Relaxed structures: C2/m TiO(001) on R-3m Ba2PCl(0001)

4 cells of TiO(001) on 4 of Ba2PCl(0001), with [010] along [01-10]; the film is strained by +0.0% and −2.6% in the plane and +0.2% along its normal. The learned potential PET-MAD placed the film on the substrate, for up to three pairs of terminations. DFT then relaxed up to 6 Å on each side of the interface, with the rest of the substrate held and the rest of the film rigid, and the same atoms of each slab alone.

The interface (24 Ba, 12 Cl, 60 O, 12 P and 60 Ti atoms), relaxed in r2SCAN+rVV10:
168
Lattice="-6.9668 4.0223 0 -4.6446 -8.0446 0 0 0 53.76" pbc="T T F"
Cl -4.577 -2.722 7.368
Cl -2.254 1.3 7.368
Ba -6.854 -4.092 9.084
Ba -4.532 -0.069 9.084
Ba -2.426 -3.965 9.235
Ba -0.104 0.057 9.235
P -6.978 -1.339 10.798
P -4.656 2.683 10.798
P -4.64 -5.369 10.914
P -2.317 -1.347 10.914
Ba -9.247 -2.712 12.512
Ba -4.689 -2.659 12.542
Ba -6.925 1.31 12.512
Ba -2.367 1.364 12.542
Cl -6.967 -4.022 14.612
Cl -2.322 -4.022 14.612
Cl -4.645 0 14.612
Cl 0 0 14.612
Ba -4.645 -5.363 16.648
Ba -6.967 -1.341 16.648
Ba -2.322 -1.341 16.648
Ba -4.645 2.681 16.648
P -9.289 -2.682 18.333
P -4.645 -2.682 18.333
P -6.967 1.341 18.333
P -2.322 1.341 18.333
Ba -6.967 -4.022 20.018
Ba -2.322 -4.022 20.018
Ba -4.645 0 20.018
Ba 0 0 20.018
Cl -4.645 -5.363 22.054
Cl -6.967 -1.341 22.054
Cl -2.322 -1.341 22.054
Cl -4.645 2.682 22.054
Ba -6.965 -6.684 24.055
Ba -9.284 -2.662 24.113
Ba -4.623 -2.697 24.078
Ba -6.991 1.353 24.076
P -4.64 0.017 25.63
P -6.953 -4.038 25.765
P -9.263 0.014 25.849
P -0.038 0.019 25.796
Ba -6.861 -1.389 27.425
Ba -4.728 2.716 27.402
Ba -4.604 -5.345 27.526
Ba -2.391 -1.276 27.485
Cl -9.101 -2.687 29.286
Cl -4.823 0.209 29.336
O -2.795 -3.993 30.742
O -2.159 1.01 30.736
O -6.303 -2.047 30.798
O -5.694 2.959 30.799
Ti -4.592 -3.081 30.902
Ti -8.056 -1.036 30.896
Ti -0.48 -0.102 30.904
Ti -3.94 1.952 30.908
Ti -5.924 -5.467 31.693
Ti -9.398 -3.416 31.711
Ti -1.876 -2.444 31.691
Ti -5.328 -0.399 31.723
O -4.218 -6.532 31.771
O -7.707 -4.508 31.766
O -3.65 -1.497 31.78
O -7.123 0.513 31.766
Ti -3.281 -4.929 32.64
Ti -6.809 -2.908 32.648
Ti -2.724 0.118 32.639
Ti -6.186 2.094 32.65
O -9.908 -4.307 33.541
O -5.847 -1.292 33.546
Ti -4.822 -7.571 33.57
O -6.41 -6.31 33.557
Ti -8.298 -5.554 33.58
O -2.362 -3.284 33.556
Ti -4.249 -2.542 33.571
Ti -7.732 -0.52 33.579
O -3.846 -5.872 34.473
Ti -5.495 -4.707 34.479
O -7.329 -3.86 34.48
Ti -8.986 -2.702 34.478
Ti -1.432 -1.689 34.48
O -3.265 -0.846 34.472
Ti -4.917 0.312 34.48
O -6.749 1.167 34.481
O -4.607 -3.172 35.441
O -8.091 -1.164 35.443
O -0.54 -0.156 35.44
O -4.026 1.853 35.443
Ti -4.289 -6.63 36.434
O -6.003 -5.589 36.362
Ti -7.773 -4.619 36.434
O -9.487 -3.578 36.362
O -1.939 -2.573 36.362
Ti -3.709 -1.602 36.434
O -5.423 -0.561 36.362
Ti -7.192 0.409 36.434
Ti -5.025 -3.941 37.231
Ti -8.508 -1.93 37.231
Ti -0.961 -0.925 37.231
Ti -4.444 1.087 37.231
O -3.343 -5.025 37.348
O -6.827 -3.014 37.348
O -2.763 0.003 37.348
O -6.246 2.014 37.348
Ti -6.491 -6.443 38.225
Ti -9.975 -4.431 38.225
Ti -2.427 -3.426 38.225
Ti -5.911 -1.415 38.225
O -5.579 -4.842 39.099
O -9.062 -2.831 39.099
O -1.515 -1.825 39.099
O -4.998 0.186 39.099
Ti -3.903 -5.932 39.206
Ti -7.386 -3.921 39.206
Ti -3.322 -0.905 39.206
Ti -6.806 1.107 39.206
Ti -4.636 -3.247 40.018
Ti -8.12 -1.236 40.018
Ti -0.572 -0.23 40.018
Ti -4.056 1.781 40.018
O -2.923 -4.292 40.084
O -6.407 -2.281 40.084
O -2.343 0.736 40.084
O -5.826 2.747 40.084
O -4.318 -6.697 41.009
O -7.801 -4.686 41.009
O -3.737 -1.669 41.009
O -7.221 0.342 41.009
O -5.103 -4.041 41.932
O -8.586 -2.03 41.932
O -1.039 -1.024 41.932
O -4.522 0.987 41.932
Ti -3.406 -5.126 41.955
Ti -6.889 -3.115 41.955
Ti -2.825 -0.098 41.955
Ti -6.309 1.913 41.955
Ti -4.721 -7.402 42.816
Ti -8.204 -5.391 42.816
Ti -4.14 -2.374 42.816
Ti -7.623 -0.363 42.816
O -6.538 -6.527 42.9
O -10.022 -4.516 42.9
O -2.474 -3.51 42.9
O -5.958 -1.499 42.9
Ti -5.617 -4.924 43.782
Ti -9.1 -2.913 43.782
Ti -1.553 -1.907 43.782
Ti -5.036 0.104 43.782
O -4.669 -3.286 44.672
O -8.153 -1.275 44.672
O -0.605 -0.269 44.672
O -4.089 1.742 44.672
Ti -3.023 -4.455 44.854
Ti -6.507 -2.444 44.854
Ti -2.443 0.573 44.854
Ti -5.926 2.584 44.854
O -6.136 -5.828 45.574
O -9.62 -3.816 45.574
O -2.072 -2.811 45.574
O -5.556 -0.8 45.574
Ti -4.304 -6.675 45.68
Ti -7.788 -4.664 45.68
Ti -3.724 -1.648 45.68
Ti -7.207 0.364 45.68
O -3.478 -5.237 46.435
O -6.961 -3.226 46.435
O -2.897 -0.209 46.435
O -6.38 1.802 46.435

The strained slab of C2/m TiO(001) alone (60 O and 60 Ti atoms), relaxed in r2SCAN+rVV10:
120
Lattice="-6.9668 4.0223 0 -4.6446 -8.0446 0 0 0 28.8" pbc="T T F"
O -2.748 -3.967 6.56
O -6.231 -1.956 6.56
O -2.167 1.061 6.56
O -5.651 3.072 6.56
Ti -4.52 -3.015 6.725
Ti -8.004 -1.004 6.725
Ti -0.456 0.002 6.725
Ti -3.939 2.013 6.725
O -4.191 -6.468 7.574
Ti -5.922 -5.442 7.576
O -7.675 -4.456 7.574
Ti -9.405 -3.431 7.576
Ti -1.858 -2.426 7.576
O -3.611 -1.44 7.574
Ti -5.341 -0.415 7.576
O -7.094 0.571 7.574
Ti -3.273 -4.878 8.457
Ti -6.756 -2.866 8.457
Ti -2.692 0.15 8.457
Ti -6.176 2.162 8.457
Ti -4.794 -7.511 9.383
O -6.403 -6.277 9.418
Ti -8.277 -5.5 9.383
O -9.887 -4.266 9.418
O -2.339 -3.26 9.418
Ti -4.213 -2.483 9.383
O -5.823 -1.249 9.418
Ti -7.697 -0.472 9.383
O -3.817 -5.819 10.295
Ti -5.468 -4.655 10.317
O -7.301 -3.808 10.295
Ti -8.951 -2.644 10.317
Ti -1.404 -1.639 10.317
O -3.237 -0.791 10.295
Ti -4.887 0.372 10.317
O -6.72 1.22 10.295
O -4.578 -3.12 11.269
O -8.062 -1.109 11.269
O -0.514 -0.103 11.269
O -3.998 1.908 11.269
O -5.977 -5.54 12.186
O -9.46 -3.529 12.186
O -1.913 -2.524 12.186
O -5.396 -0.512 12.186
Ti -4.263 -6.581 12.258
Ti -7.746 -4.57 12.258
Ti -3.682 -1.553 12.258
Ti -7.166 0.458 12.258
Ti -4.999 -3.892 13.055
Ti -8.482 -1.881 13.055
Ti -0.935 -0.875 13.055
Ti -4.418 1.136 13.055
O -3.317 -4.976 13.172
O -6.8 -2.965 13.172
O -2.736 0.052 13.172
O -6.22 2.063 13.172
Ti -6.465 -6.394 14.049
Ti -9.948 -4.382 14.049
Ti -2.401 -3.377 14.049
Ti -5.884 -1.366 14.049
O -5.552 -4.793 14.923
O -9.036 -2.782 14.923
O -1.488 -1.776 14.923
O -4.972 0.235 14.923
Ti -3.877 -5.883 15.03
Ti -7.36 -3.872 15.03
Ti -3.296 -0.856 15.03
Ti -6.779 1.156 15.03
Ti -4.61 -3.198 15.842
Ti -8.093 -1.187 15.842
Ti -0.546 -0.181 15.842
Ti -4.029 1.83 15.842
O -2.897 -4.243 15.908
O -6.38 -2.232 15.908
O -2.316 0.785 15.908
O -5.8 2.796 15.908
O -4.292 -6.648 16.833
O -7.775 -4.637 16.833
O -3.711 -1.62 16.833
O -7.195 0.391 16.833
Ti -3.379 -5.077 17.779
O -5.077 -3.992 17.756
Ti -6.863 -3.066 17.779
O -8.56 -1.981 17.756
O -1.012 -0.975 17.756
Ti -2.799 -0.049 17.779
O -4.496 1.036 17.756
Ti -6.282 1.962 17.779
Ti -4.694 -7.353 18.64
Ti -8.178 -5.341 18.64
Ti -4.114 -2.325 18.64
Ti -7.597 -0.314 18.64
O -6.512 -6.478 18.724
O -9.995 -4.467 18.724
O -2.448 -3.462 18.724
O -5.931 -1.45 18.724
Ti -5.59 -4.875 19.606
Ti -9.074 -2.864 19.606
Ti -1.526 -1.858 19.606
Ti -5.01 0.153 19.606
O -4.643 -3.237 20.496
O -8.126 -1.226 20.496
O -0.579 -0.22 20.496
O -4.062 1.791 20.496
Ti -2.997 -4.406 20.678
Ti -6.48 -2.395 20.678
Ti -2.416 0.621 20.678
Ti -5.9 2.633 20.678
O -6.11 -5.779 21.398
O -9.593 -3.767 21.398
O -2.046 -2.762 21.398
O -5.529 -0.751 21.398
Ti -4.278 -6.626 21.504
Ti -7.761 -4.615 21.504
Ti -3.697 -1.599 21.504
Ti -7.181 0.413 21.504
O -3.451 -5.188 22.259
O -6.935 -3.177 22.259
O -2.871 -0.16 22.259
O -6.354 1.851 22.259

The interface (24 Ba, 12 Cl, 60 O, 12 P and 60 Ti atoms), relaxed in r2SCAN+rVV10:
168
Lattice="-6.9668 4.0223 0 -4.6446 -8.0446 0 0 0 51.84" pbc="T T F"
Cl -4.577 -2.722 6.553
Cl -2.254 1.3 6.553
Ba -6.854 -4.092 8.269
Ba -4.532 -0.069 8.269
Ba -2.426 -3.965 8.42
Ba -0.104 0.057 8.42
P -6.978 -1.339 9.983
P -4.656 2.683 9.983
P -4.64 -5.369 10.099
P -2.317 -1.347 10.099
Ba -9.247 -2.712 11.697
Ba -4.689 -2.659 11.727
Ba -6.925 1.31 11.697
Ba -2.367 1.364 11.727
Cl -6.967 -4.022 13.797
Cl -2.322 -4.022 13.797
Cl -4.645 0 13.797
Cl 0 0 13.797
Ba -4.645 -5.363 15.833
Ba -6.967 -1.341 15.833
Ba -2.322 -1.341 15.833
Ba -4.645 2.681 15.833
P -9.289 -2.682 17.518
P -4.645 -2.682 17.518
P -6.967 1.341 17.518
P -2.322 1.341 17.518
Ba -6.967 -4.022 19.203
Ba -2.322 -4.022 19.203
Ba -4.645 0 19.203
Ba 0 0 19.203
Cl -4.645 -5.363 21.239
Cl -6.967 -1.341 21.239
Cl -2.322 -1.341 21.239
Cl -4.645 2.682 21.239
Ba -6.951 -6.709 23.291
Ba -9.322 -2.614 23.302
Ba -4.619 -2.624 23.269
Ba -6.903 1.369 23.354
P -6.987 -4.008 24.886
P -4.637 -7.978 25.004
P -2.305 -3.925 25.007
P -4.58 -0.052 25.027
Ba -9.196 -5.376 26.696
Ba -4.673 -5.012 26.709
Ba -7.054 -1.421 26.697
Ba -2.126 -1.237 26.758
Cl -9.654 -2.616 28.083
Cl -6.652 1.143 28.146
O -4.169 -3.551 29.365
O -3.495 1.53 29.443
O -7.438 -1.545 29.634
O -7.112 3.611 29.634
Ti -10.731 -3.042 30.232
Ti -7.269 -5.131 30.31
Ti -3.366 -2.179 30.252
Ti -6.732 0.023 30.282
O -5.466 -5.949 30.36
O -4.923 -0.932 30.394
O -8.479 1.068 30.442
O -8.956 -4.018 30.462
Ti -4.525 -4.276 31.14
Ti -8.032 -2.345 31.146
Ti -3.956 0.716 31.061
Ti -7.505 2.705 31.137
O -9.886 -1.512 31.335
O -5.83 1.528 31.341
O -6.402 -3.54 31.356
O -2.392 -0.526 31.352
Ti -6.08 -6.886 32.175
Ti -9.542 -4.894 32.2
Ti -5.458 -1.888 32.206
Ti -8.941 0.119 32.197
O -5.102 -5.284 33.022
O -8.585 -3.269 33.04
O -4.528 -0.237 33.013
O -8.019 1.77 33.032
Ti -10.456 -2.474 33.145
Ti -6.387 0.552 33.148
Ti -6.956 -4.484 33.167
Ti -2.921 -1.456 33.162
Ti -4.187 -3.688 33.979
O -5.997 -2.806 34.042
Ti -7.675 -1.689 34.002
O -9.488 -0.803 34.033
O -1.944 0.215 34.028
Ti -3.611 1.341 33.996
O -5.426 2.222 34.037
Ti -7.103 3.35 34.001
O -7.361 -5.162 34.961
O -10.845 -3.151 34.961
O -3.297 -2.145 34.961
O -6.781 -0.134 34.961
O -4.693 -4.559 35.888
O -8.176 -2.547 35.888
O -4.112 0.469 35.888
O -7.596 2.481 35.888
Ti -6.462 -3.588 35.959
Ti -9.946 -1.577 35.959
Ti -2.398 -0.571 35.959
Ti -5.882 1.44 35.959
Ti -7.779 -5.927 36.756
Ti -11.262 -3.916 36.756
Ti -3.715 -2.911 36.756
Ti -7.198 -0.899 36.756
O -6.097 -7.011 36.874
O -9.58 -5 36.874
O -5.516 -1.983 36.874
O -8.999 0.028 36.874
Ti -5.181 -5.412 37.751
Ti -8.664 -3.401 37.751
Ti -4.6 -0.384 37.751
Ti -8.084 1.627 37.751
O -4.268 -3.811 38.624
O -7.752 -1.8 38.624
O -3.688 1.217 38.624
O -7.171 3.228 38.624
Ti -6.076 -2.891 38.731
Ti -9.559 -0.879 38.731
Ti -2.012 0.126 38.731
Ti -5.495 2.137 38.731
Ti -7.39 -5.233 39.543
Ti -10.873 -3.222 39.543
Ti -3.326 -2.216 39.543
Ti -6.809 -0.205 39.543
O -5.677 -6.278 39.61
O -9.16 -4.267 39.61
O -5.096 -1.25 39.61
O -8.58 0.761 39.61
O -6.49 -3.651 40.532
O -9.974 -1.64 40.532
O -2.426 -0.634 40.532
O -5.91 1.377 40.532
O -7.86 -6.032 41.449
O -11.344 -4.021 41.449
O -3.796 -3.016 41.449
O -7.28 -1.004 41.449
Ti -6.162 -7.115 41.467
Ti -9.646 -5.104 41.467
Ti -5.582 -2.087 41.467
Ti -9.065 -0.076 41.467
O -5.207 -5.458 42.34
O -8.691 -3.446 42.34
O -4.627 -0.43 42.34
O -8.11 1.581 42.34
Ti -6.912 -4.385 42.372
Ti -10.395 -2.374 42.372
Ti -2.848 -1.369 42.372
Ti -6.331 0.643 42.372
Ti -4.285 -3.856 43.356
Ti -7.769 -1.845 43.356
Ti -3.705 1.172 43.356
Ti -7.188 3.183 43.356
Ti -5.66 -6.244 44.177
Ti -9.144 -4.233 44.177
Ti -5.08 -1.216 44.177
Ti -8.563 0.795 44.177
O -7.431 -5.291 44.27
O -10.915 -3.28 44.27
O -3.367 -2.274 44.27
O -6.851 -0.263 44.27
Ti -6.522 -3.713 45.039
Ti -10.005 -1.702 45.039
Ti -2.458 -0.697 45.039
Ti -5.941 1.314 45.039
O -4.774 -4.713 45.251
O -8.257 -2.701 45.251
O -4.193 0.315 45.251
O -7.677 2.326 45.251

The strained slab of C2/m TiO(001) alone (60 O and 60 Ti atoms), relaxed in r2SCAN+rVV10:
120
Lattice="-6.9668 4.0223 0 -4.6446 -8.0446 0 0 0 28.8" pbc="T T F"
O -4.035 -3.41 6.595
O -7.518 -1.399 6.595
O -3.454 1.618 6.595
O -6.938 3.629 6.595
Ti -7.253 -4.963 7.276
Ti -10.736 -2.952 7.276
Ti -3.189 -1.946 7.276
Ti -6.672 0.065 7.276
O -5.447 -5.857 7.392
O -8.93 -3.846 7.392
O -4.866 -0.829 7.392
O -8.35 1.182 7.392
Ti -4.503 -4.222 8.142
Ti -7.986 -2.211 8.142
Ti -3.922 0.806 8.142
Ti -7.406 2.817 8.142
O -6.37 -3.434 8.348
O -9.854 -1.423 8.348
O -2.307 -0.418 8.348
O -5.79 1.594 8.348
Ti -5.998 -6.811 9.194
Ti -9.482 -4.8 9.194
Ti -5.418 -1.783 9.194
Ti -8.901 0.228 9.194
O -5.058 -5.183 10.036
O -8.542 -3.172 10.036
O -4.478 -0.155 10.036
O -7.961 1.856 10.036
Ti -6.934 -4.41 10.149
Ti -10.418 -2.399 10.149
Ti -2.87 -1.393 10.149
Ti -6.354 0.618 10.149
Ti -4.147 -3.605 11.019
O -5.966 -2.733 11.033
Ti -7.63 -1.594 11.019
O -9.449 -0.722 11.033
O -1.902 0.284 11.033
Ti -3.567 1.423 11.019
O -5.385 2.295 11.033
Ti -7.05 3.434 11.019
O -7.318 -5.082 11.969
O -10.801 -3.071 11.969
O -3.254 -2.065 11.969
O -6.737 -0.054 11.969
O -4.649 -4.478 12.896
O -8.133 -2.467 12.896
O -4.069 0.55 12.896
O -7.552 2.561 12.896
Ti -6.419 -3.508 12.967
Ti -9.902 -1.497 12.967
Ti -2.355 -0.491 12.967
Ti -5.838 1.52 12.967
Ti -7.735 -5.847 13.764
Ti -11.219 -3.836 13.764
Ti -3.671 -2.83 13.764
Ti -7.155 -0.819 13.764
O -6.053 -6.931 13.881
O -9.537 -4.92 13.881
O -5.473 -1.903 13.881
O -8.956 0.108 13.881
Ti -5.138 -5.332 14.758
Ti -8.621 -3.321 14.758
Ti -4.557 -0.304 14.758
Ti -8.04 1.707 14.758
O -4.225 -3.731 15.632
O -7.708 -1.72 15.632
O -3.644 1.297 15.632
O -7.128 3.308 15.632
Ti -6.033 -2.81 15.739
Ti -9.516 -0.799 15.739
Ti -1.969 0.206 15.739
Ti -5.452 2.218 15.739
O -5.634 -6.198 16.618
Ti -7.347 -5.153 16.551
O -9.117 -4.186 16.618
Ti -10.83 -3.142 16.551
Ti -3.283 -2.136 16.551
O -5.053 -1.17 16.618
Ti -6.766 -0.125 16.551
O -8.537 0.841 16.618
O -6.447 -3.571 17.539
O -9.931 -1.56 17.539
O -2.383 -0.554 17.539
O -5.867 1.457 17.539
Ti -6.119 -7.035 18.475
O -7.817 -5.952 18.457
Ti -9.602 -5.024 18.475
O -11.301 -3.941 18.457
O -3.753 -2.935 18.457
Ti -5.538 -2.007 18.475
O -7.237 -0.924 18.457
Ti -9.022 0.004 18.475
O -5.164 -5.377 19.348
O -8.648 -3.366 19.348
O -4.584 -0.35 19.348
O -8.067 1.662 19.348
Ti -6.868 -4.305 19.38
Ti -10.352 -2.294 19.38
Ti -2.804 -1.288 19.38
Ti -6.288 0.723 19.38
Ti -4.242 -3.776 20.363
Ti -7.726 -1.764 20.363
Ti -3.662 1.252 20.363
Ti -7.145 3.264 20.363
Ti -5.617 -6.164 21.185
Ti -9.1 -4.153 21.185
Ti -5.037 -1.136 21.185
Ti -8.52 0.875 21.185
O -7.388 -5.211 21.278
O -10.872 -3.2 21.278
O -3.324 -2.194 21.278
O -6.808 -0.183 21.278
Ti -6.479 -3.633 22.047
Ti -9.962 -1.622 22.047
Ti -2.415 -0.617 22.047
Ti -5.898 1.395 22.047
O -4.731 -4.632 22.259
O -8.214 -2.621 22.259
O -4.15 0.395 22.259
O -7.633 2.407 22.259
